Relaxed surfaces of SnVO4 (Cmmm)

Miller indices refer to the conventional cell with roughly a = 6.5 Å, b = 6.5 Å, c = 3.1 Å. A slab's termination, or an adsorbate's site, needn't be the most stable one. Unless it was free, the lattice is the bulk crystal's, which may come from another functional.

A (010) slab (16 O, 4 Sn and 4 V atoms, net moment 4 μB), relaxed in r2SCAN:
24
Lattice="3.104 0 0 0 6.4761 0 0 0 26.767" pbc="T T F"
O 0.032 6.472 7.207
V 1.379 6.472 8.215
O 1.528 1.976 8.261
O 1.528 4.493 8.261
Sn 3.079 3.234 8.644
O 3.074 6.472 9.623
O 3.094 3.234 10.616
Sn 3.102 6.472 11.63
O 1.549 1.354 11.737
O 1.549 5.115 11.737
V 1.546 3.234 11.862
O 3.097 3.234 13.043
O 3.098 6.472 13.709
V 1.545 6.472 14.89
O 1.542 1.877 15.015
O 1.542 4.592 15.015
Sn 3.093 3.234 15.123
O 3.101 6.472 16.136
O 0.018 3.234 17.129
Sn 0.012 6.472 18.108
O 1.563 1.255 18.492
V 1.712 3.234 18.538
O 1.563 5.214 18.492
O 3.059 3.234 19.545

A (021) slab (40 O, 10 Sn and 10 V atoms, net moment 6 μB), relaxed in r2SCAN:
60
Lattice="5.5452 0 0 -2.018 10.5146 0 0 0 25.8005" pbc="T T F"
Sn 0.071 0.088 7.118
O 0.305 1.984 8.188
O 3.974 4.889 8.201
O -0.509 7.726 8.162
O -0.139 10.259 8.195
O 3.251 2.36 8.307
O 2.077 7.351 8.257
V 4.567 3.32 8.686
V 0.899 8.569 8.658
O 2.427 9.889 8.684
O 0.864 4.478 8.903
Sn 3.688 6.603 9.233
Sn 1.819 1.344 9.45
O 4.638 3.348 10.381
O 0.879 8.62 10.364
V 1.019 4.709 10.509
O -0.337 6.069 10.591
O 3.608 8.208 10.587
V 2.623 9.863 10.574
O 3.37 0.801 10.687
O 1.83 2.977 10.718
O 2.433 5.693 10.736
O 0.574 0.447 10.856
Sn 3.42 2.444 11.899
Sn -0.409 7.69 11.851
O 0.908 4.66 12.537
O 2.681 9.905 12.526
V 0.689 0.496 12.9
O 5.127 2.053 12.934
O 3.589 4.175 12.937
V 2.453 5.753 12.9
O 1.317 7.331 12.864
O -0.222 9.454 12.866
O 2.225 1.601 13.274
O 3.998 6.846 13.264
Sn -0.231 3.817 13.95
Sn 1.486 9.062 13.902
O 0.805 0.545 14.944
O 3.553 0.191 15.113
O 2.473 5.813 15.065
O 3.076 8.53 15.082
V 2.283 1.643 15.227
O 1.297 3.298 15.214
O -0.302 5.437 15.21
V 3.887 6.797 15.291
O 4.026 2.887 15.437
O 0.268 8.158 15.419
Sn 3.086 10.163 16.351
Sn 1.218 4.903 16.568
O 4.041 7.028 16.898
O 2.479 1.617 17.117
V 4.007 2.938 17.143
V 0.339 8.186 17.115
O 2.828 4.155 17.543
O 1.654 9.146 17.493
O 5.045 1.248 17.605
O -0.13 3.781 17.638
O 0.931 6.617 17.6
O -0.944 9.522 17.613
Sn 1.307 0.903 18.683
